Relaxed structures from a DFT study of Mg on Si's site in SiO2 (P3221)

They can include metastable forms, forms that only their symmetry keeps from distorting, and reference structures, such as a clean host or a free molecule. Many lattices were held, and may come from another functional. Learned potentials proposed many of the starting structures, and made any amorphous part.

A supercell with the defect (1 Mg, 48 O and 23 Si atoms, charge -2), relaxed in r2SCAN:
72
Lattice="0 -8.5203 -5.416 0 8.5203 -5.416 9.8384 0 -5.416" pbc="T T T"
O 8.023 0.435 -13.996
O 6.165 -1.189 -13.18
O 8.456 2.852 -13.233
Si 7.191 -0.027 -12.699
Si 9.665 -4.26 -12.636
Mg 9.552 4.262 -12.637
O 6.272 1.118 -12.022
O 8.734 -3.14 -11.946
O 8.188 -0.6 -11.561
O 5.777 3.649 -11.456
O 3.221 -0.633 -11.432
Si 8.733 -1.945 -10.85
Si 6.265 2.234 -10.858
Si 3.747 -2.013 -10.797
Si 8.589 6.615 -10.814
O 7.715 -6.104 -10.345
O 7.709 2.384 -10.179
O 2.729 2.492 -10.214
O 5.204 -1.775 -10.144
O 7.71 -2.379 -9.679
O 0.256 1.696 -9.666
O 5.204 1.774 -9.716
O 2.729 -2.492 -9.643
O 7.715 6.105 -9.514
Si 3.748 2.012 -9.061
Si 8.589 -6.611 -9.044
Si 1.25 -2.218 -9.041
Si 6.265 -2.232 -9.001
Si 8.731 1.949 -9.008
Si 6.215 6.272 -8.988
O 5.779 -3.647 -8.401
O 3.22 0.633 -8.425
O 5.665 4.867 -8.403
O 0.764 -3.582 -8.338
O 8.185 0.603 -8.299
O 1.36 -1.098 -7.867
O 3.827 3.114 -7.882
O 8.733 3.142 -7.912
O 3.926 -5.411 -7.842
O 6.271 -1.115 -7.837
Si 4.866 -4.258 -7.221
Si 2.305 0.042 -7.224
Si 7.19 0.03 -7.16
Si 4.741 4.261 -7.221
O 6.164 1.192 -6.678
O 1.359 -7.423 -6.572
O 3.926 -3.105 -6.601
O 8.459 -2.846 -6.627
O 3.825 5.405 -6.561
O 1.413 1.173 -6.529
O 0.762 -4.938 -6.101
O 3.333 -0.591 -6.145
O 5.665 3.656 -6.039
O 8.022 -0.432 -5.863
O 0.81 3.704 -5.782
Si 3.831 -1.959 -5.46
Si 6.215 2.251 -5.454
Si 1.25 -6.302 -5.398
Si 1.315 2.307 -5.341
O 0.363 -1.642 -4.859
O 5.287 -1.732 -4.795
O 0.255 6.826 -4.773
O 2.823 2.405 -4.717
O 2.825 -2.405 -4.308
O 0.361 1.643 -4.167
O 5.286 1.734 -4.231
Si 1.317 -2.305 -3.685
Si 3.831 1.962 -3.566
O 0.813 -3.703 -3.243
O 3.333 0.595 -2.878
O 1.415 -1.171 -2.497
Si 2.305 -0.041 -1.8

A supercell with the defect (1 Mg, 48 O and 23 Si atoms, charge -2), relaxed in HSE06:
72
Lattice="0 -8.5203 -5.416 0 8.5203 -5.416 9.8384 0 -5.416" pbc="T T T"
O 8.022 0.444 -13.992
O 6.166 -1.179 -13.185
O 8.465 2.858 -13.244
Si 7.196 -0.027 -12.701
Si 9.671 -4.26 -12.636
Mg 9.559 4.261 -12.637
O 6.285 1.111 -12.012
O 8.742 -3.151 -11.935
O 8.191 -0.615 -11.575
O 5.787 3.641 -11.464
O 3.224 -0.647 -11.438
Si 8.729 -1.951 -10.852
Si 6.264 2.23 -10.856
Si 3.743 -2.021 -10.794
Si 8.585 6.611 -10.809
O 7.703 -6.106 -10.341
O 7.698 2.383 -10.166
O 2.718 2.493 -10.207
O 5.19 -1.779 -10.131
O 2.716 -2.494 -9.651
O 7.697 -2.379 -9.692
O 0.244 1.697 -9.679
O 5.192 1.779 -9.727
O 7.703 6.11 -9.517
Si 3.745 2.02 -9.064
Si 8.585 -6.608 -9.048
Si 1.247 -2.212 -9.041
Si 6.263 -2.228 -9.002
Si 8.73 1.953 -9.006
Si 6.209 6.279 -8.985
O 5.786 -3.638 -8.393
O 3.226 0.646 -8.419
O 5.665 4.879 -8.392
O 0.765 -3.569 -8.328
O 8.19 0.616 -8.285
O 1.371 -1.089 -7.878
O 3.832 3.125 -7.893
O 8.741 3.152 -7.921
O 3.94 -5.405 -7.849
O 6.284 -1.108 -7.847
Si 4.878 -4.259 -7.221
Si 2.315 0.043 -7.227
Si 7.195 0.03 -7.158
Si 4.744 4.26 -7.221
O 6.166 1.182 -6.673
O 1.37 -7.431 -6.563
O 3.938 -3.115 -6.593
O 8.465 -2.855 -6.613
O 1.425 1.161 -6.518
O 3.83 5.395 -6.549
O 3.343 -0.603 -6.162
O 0.767 -4.95 -6.114
O 5.665 3.643 -6.049
O 8.022 -0.441 -5.867
O 0.816 3.688 -5.79
Si 3.829 -1.964 -5.464
Si 6.209 2.244 -5.456
Si 1.248 -6.307 -5.4
Si 1.314 2.296 -5.338
O 0.349 -1.637 -4.851
O 5.273 -1.733 -4.784
O 0.243 6.826 -4.762
O 2.81 2.401 -4.699
O 2.809 -2.401 -4.327
O 0.349 1.64 -4.175
O 5.274 1.734 -4.241
Si 1.312 -2.295 -3.688
Si 3.83 1.965 -3.562
O 0.814 -3.687 -3.237
O 3.343 0.604 -2.863
O 1.425 -1.16 -2.508
Si 2.314 -0.042 -1.798

A supercell with the defect (1 Mg, 48 O and 23 Si atoms, charge -2), relaxed in PBEsol:
72
Lattice="0 -8.5203 -5.416 0 8.5203 -5.416 9.8384 0 -5.416" pbc="T T T"
O 8.022 0.415 -14.01
O 6.159 -1.207 -13.164
O 8.439 2.835 -13.204
Si 7.187 -0.028 -12.698
Si 9.657 -4.259 -12.637
Mg 9.54 4.262 -12.638
O 8.716 -3.127 -11.961
O 6.249 1.121 -12.035
O 8.188 -0.577 -11.54
O 3.221 -0.61 -11.417
O 5.775 3.668 -11.44
Si 6.27 2.238 -10.859
Si 3.753 -2.005 -10.798
Si 8.74 -1.938 -10.847
Si 8.591 6.62 -10.822
O 7.734 -6.087 -10.35
O 5.224 -1.768 -10.16
O 7.73 2.392 -10.199
O 2.746 2.501 -10.228
O 7.731 -2.388 -9.659
O 5.224 1.766 -9.697
O 2.745 -2.5 -9.63
O 0.27 1.69 -9.645
O 7.734 6.09 -9.508
Si 3.753 2.005 -9.059
Si 8.59 -6.615 -9.035
Si 1.251 -2.224 -9.046
Si 6.27 -2.236 -8.998
Si 8.739 1.941 -9.01
Si 6.222 6.264 -8.99
O 5.778 -3.666 -8.414
O 0.761 -3.602 -8.357
O 3.219 0.611 -8.44
O 5.664 4.845 -8.422
O 8.187 0.58 -8.318
O 1.342 -1.109 -7.854
O 3.811 3.101 -7.862
O 8.715 3.13 -7.896
O 3.908 -5.423 -7.826
O 6.248 -1.118 -7.824
Si 4.857 -4.259 -7.22
Si 2.294 0.044 -7.224
Si 7.186 0.031 -7.16
Si 4.736 4.262 -7.222
O 8.442 -2.829 -6.654
O 6.158 1.21 -6.695
O 1.341 -7.412 -6.584
O 3.909 -3.093 -6.615
O 3.809 5.42 -6.58
O 1.395 1.192 -6.548
O 0.763 -4.917 -6.087
O 3.325 -0.571 -6.124
O 5.665 3.679 -6.021
O 8.02 -0.411 -5.847
O 0.801 3.731 -5.767
Si 3.833 -1.953 -5.455
Si 6.222 2.261 -5.452
Si 1.252 -6.295 -5.394
Si 1.316 2.321 -5.343
O 0.385 -1.632 -4.872
O 5.305 -1.721 -4.808
O 0.27 6.836 -4.794
O 2.842 2.42 -4.741
O 2.844 -2.418 -4.284
O 0.384 1.636 -4.153
O 5.303 1.726 -4.218
Si 1.318 -2.319 -3.683
Si 3.832 1.957 -3.57
O 0.801 -3.729 -3.261
O 3.325 0.576 -2.9
O 1.397 -1.19 -2.477
Si 2.295 -0.042 -1.8

A supercell with the defect (1 Mg, 48 O and 23 Si atoms, charge -2), relaxed in RPBE:
72
Lattice="0 -8.5203 -5.416 0 8.5203 -5.416 9.8384 0 -5.416" pbc="T T T"
O 8.037 0.407 -13.998
O 6.155 -1.213 -13.162
O 8.428 2.839 -13.196
Si 7.183 -0.029 -12.689
Si 9.652 -4.259 -12.637
Mg 9.548 4.262 -12.637
O 8.702 -3.118 -11.974
O 6.23 1.125 -12.037
O 8.178 -0.566 -11.512
O 3.218 -0.594 -11.406
O 5.751 3.679 -11.433
Si 6.267 2.247 -10.859
Si 3.758 -1.999 -10.801
Si 8.739 -1.941 -10.84
Si 8.6 6.617 -10.831
O 7.748 -6.074 -10.351
O 5.244 -1.756 -10.183
O 7.741 2.42 -10.217
O 2.768 2.511 -10.242
O 5.243 1.759 -9.676
O 2.768 -2.508 -9.615
O 7.741 -2.418 -9.642
O 0.29 1.692 -9.627
O 7.75 6.078 -9.506
Si 3.758 2.001 -9.057
Si 8.599 -6.613 -9.026
Si 1.26 -2.233 -9.049
Si 6.267 -2.244 -9
Si 8.738 1.945 -9.019
Si 6.23 6.255 -8.995
O 3.218 0.596 -8.451
O 5.751 -3.676 -8.425
O 0.766 -3.621 -8.367
O 5.668 4.829 -8.432
O 8.178 0.57 -8.345
O 8.701 3.122 -7.884
O 3.868 -5.429 -7.82
O 1.328 -1.118 -7.847
O 6.231 -1.122 -7.821
O 3.796 3.094 -7.848
Si 4.824 -4.258 -7.221
Si 2.283 0.045 -7.226
Si 7.183 0.032 -7.168
Si 4.732 4.262 -7.221
O 8.429 -2.836 -6.66
O 6.154 1.216 -6.694
O 1.327 -7.4 -6.593
O 3.87 -3.085 -6.62
O 1.37 1.203 -6.571
O 3.796 5.428 -6.594
O 0.766 -4.898 -6.075
O 3.316 -0.551 -6.108
O 5.668 3.695 -6.01
O 8.037 -0.404 -5.859
O 0.826 3.755 -5.762
Si 3.831 -1.943 -5.451
Si 1.259 -6.284 -5.392
Si 1.324 2.331 -5.353
Si 6.228 2.269 -5.445
O 0.394 -1.637 -4.873
O 5.32 -1.719 -4.825
O 2.864 2.415 -4.77
O 0.291 6.833 -4.813
O 2.865 -2.411 -4.255
O 0.393 1.641 -4.153
O 5.318 1.724 -4.199
Si 1.324 -2.327 -3.674
Si 3.829 1.949 -3.573
O 0.824 -3.75 -3.265
O 3.315 0.556 -2.916
O 1.37 -1.2 -2.454
Si 2.283 -0.043 -1.798
